Computed properties of SrPbSb2O4Cl2 (Amm2)

SrPbSb2O4Cl2 was derived from SrSbO2Cl (Cmcm; itself a constructed crystal) by replacing 50% of the Sr by Ba in an ordered pattern, then replacing Ba by Pb.

How was it computed?
HSE06: hybrid DFT (our DFT code), gave the structure
r2SCAN: meta-GGA DFT (our DFT code), relaxed for itself
HISS+SOC: hybrid DFT (our DFT code), relaxed for itself

Computing times, on virtual CPUs of a shared AMD EPYC server
Method | k-points | One run
HSE06 (our DFT code) | 5×5×4 | 1.9 min on 2 CPUs
r2SCAN (our DFT code) | 5×5×4 | 62 s on 1 CPU
TM (VASP) | 5×5×4 | not given
r2SCAN+rVV10 (our DFT code) | 5×5×4 | 35 s on 1 CPU
HISS+SOC (our DFT code) | 3×3×3 | 4.5 min on 2 CPUs
G0W0@r2SCAN (VASP) | 4×4×3 | not given
evGW0@r2SCAN (VASP) | 2×2×2 | not given
G0W0+BSE (VASP) | 5×5×5 | not given
One run is the wall time to compute the 10-atom cell from scratch, at fixed geometry with those k-points, plus any analysis of its bands, orbitals and charges, which differs between methods. Semilocal runs correct the energies, forces and stresses of HISS+SOC (our DFT code) for a coarse k-mesh, and a single run's time leaves them out. The time of a method with +BSE in its name includes its semilocal bands and screening, but not the run whose gap it borrows.

HISS is a doubly range-separated hybrid on PBE, with exact exchange only at middle range.

Where are the atoms?
data_SrPbSb2O4Cl2
_symmetry_space_group_name_H-M 'Amm2'
_symmetry_Int_Tables_number 38
_cell_length_a 5.437
_cell_length_b 5.638
_cell_length_c 12.419
_cell_angle_alpha 90
_cell_angle_beta 90
_cell_angle_gamma 90
loop_
_atom_site_label
_atom_site_fract_x
_atom_site_fract_y
_atom_site_fract_z
O1 0.2505 0.2246 0.4996
Cl1 0.5 0 0.7644
Cl2 0 0 0.2519
Pb1 0.5 0 0.1123
Sr1 0 0 0.876
Sb1 0.5 0 0.4224
Sb2 0 0 0.5745

What is known of its stability?
At 0 K, HSE06 finds no imaginary vibration at the zone centre.

What does the calculation predict?
Property | HSE06 | r2SCAN | HISS+SOC
Band gap (eV) | 3.73 | 3.20 | 3.94
Formation energy (eV/atom) | −1.719 | −1.892 | n/a
Volume per atom (Å³) | 19.03 | 18.95 | 18.61
Bulk modulus (GPa) | n/a | n/a | 55
Harmonic-mean electron mass (m_e) | n/a | 0.620 | n/a
Harmonic-mean hole mass (m_e) | n/a | 3.30 | 2.48

In HSE06 the gap is indirect. The self-consistent evGW0@r2SCAN in the program VASP gives a band gap of 4.15 eV. Excitons were added by the Bethe-Salpeter equation (G0W0+BSE, in VASP), on PBEsol bands moved rigidly to the gap of G0W0@r2SCAN. The equation's k-mesh and limited bands can put its refractive index 5% off, or 10% near the absorption edge. Too narrow a borrowed gap puts the excitons too low by as much, and an index too high. In G0W0+BSE, the mean refractive index at 589 nm is 2.32.